Relaxed structures: Cs2LiAlCl6

In Cs2LiAlCl6, every Al atom was replaced by Sc, Ga or In. Each began in the structure of Cs2LiAlCl6, and the atoms and the lattice relaxed within its symmetry.

Cs2LiAlCl6 (P-3m1), relaxed in r2SCAN-L (VASP):
{"group": "P-3m1", "cell": {"a": 7.136, "c": 5.984}, "sites": [["Al", "1b", 0, 0, 0.5], ["Cl", "6i", 0.1528, 0.3057, 0.2717], ["Cs", "2d", "1/3", "2/3", 0.7585], ["Li", "1a", 0, 0, 0]]}

Cs2LiScCl6 (P-3m1), relaxed in PBEsol (our DFT code):
{"group": "P-3m1", "cell": {"a": 7.206, "c": 6.114}, "sites": [["Cl", "6i", 0.1586, 0.3172, 0.2582], ["Cs", "2d", "1/3", "2/3", 0.7522], ["Li", "1a", 0, 0, 0], ["Sc", "1b", 0, 0, 0.5]]}

Cs2LiScCl6 (P-3m1), relaxed in r2SCAN-L (VASP):
{"group": "P-3m1", "cell": {"a": 7.223, "c": 6.112}, "sites": [["Cl", "6i", 0.1588, 0.3177, 0.2569], ["Cs", "2d", "1/3", "2/3", 0.7567], ["Li", "1a", 0, 0, 0], ["Sc", "1b", 0, 0, 0.5]]}

Cs2LiGaCl6 (P-3m1), relaxed in PBEsol (our DFT code):
{"group": "P-3m1", "cell": {"a": 7.149, "c": 6.036}, "sites": [["Cl", "6i", 0.1551, 0.3102, 0.2685], ["Cs", "2d", "1/3", "2/3", 0.7454], ["Ga", "1b", 0, 0, 0.5], ["Li", "1a", 0, 0, 0]]}

Cs2LiGaCl6 (P-3m1), relaxed in r2SCAN-L (VASP):
{"group": "P-3m1", "cell": {"a": 7.162, "c": 6.026}, "sites": [["Cl", "6i", 0.1553, 0.3106, 0.2677], ["Cs", "2d", "1/3", "2/3", 0.7547], ["Ga", "1b", 0, 0, 0.5], ["Li", "1a", 0, 0, 0]]}

Cs2LiInCl6 (P-3m1), relaxed in PBEsol (our DFT code):
{"group": "P-3m1", "cell": {"a": 7.236, "c": 6.192}, "sites": [["Cl", "6i", 0.1606, 0.3211, 0.2556], ["Cs", "2d", "1/3", "2/3", 0.7437], ["In", "1b", 0, 0, 0.5], ["Li", "1a", 0, 0, 0]]}

Cs2LiInCl6 (P-3m1), relaxed in r2SCAN-L (VASP):
{"group": "P-3m1", "cell": {"a": 7.258, "c": 6.189}, "sites": [["Cl", "6i", 0.1606, 0.3212, 0.2546], ["Cs", "2d", "1/3", "2/3", 0.751], ["In", "1b", 0, 0, 0.5], ["Li", "1a", 0, 0, 0]]}

Cs2LiScCl6 (P-3m1), held on the lattice of Cs2LiAlCl6, relaxed in r2SCAN (our DFT code):
{"group": "P-3m1", "cell": {"a": 7.223, "c": 6.043}, "sites": [["Cl", "6i", 0.1595, 0.319, 0.2563], ["Cs", "2d", "1/3", "2/3", 0.757], ["Li", "1a", 0, 0, 0], ["Sc", "1b", 0, 0, 0.5]]}

Cs2LiScCl6 (P-3m1), held on the lattice of Cs2LiAlCl6, relaxed in PBEsol (our DFT code):
{"group": "P-3m1", "cell": {"a": 7.128, "c": 6.004}, "sites": [["Cl", "6i", 0.1604, 0.3209, 0.2561], ["Cs", "2d", "1/3", "2/3", 0.7546], ["Li", "1a", 0, 0, 0], ["Sc", "1b", 0, 0, 0.5]]}

Cs2LiScCl6 (P-3m1), held on the lattice of Cs2LiAlCl6, relaxed in r2SCAN-L (VASP):
{"group": "P-3m1", "cell": {"a": 7.136, "c": 5.984}, "sites": [["Cl", "6i", 0.1609, 0.3218, 0.2547], ["Cs", "2d", "1/3", "2/3", 0.7568], ["Li", "1a", 0, 0, 0], ["Sc", "1b", 0, 0, 0.5]]}
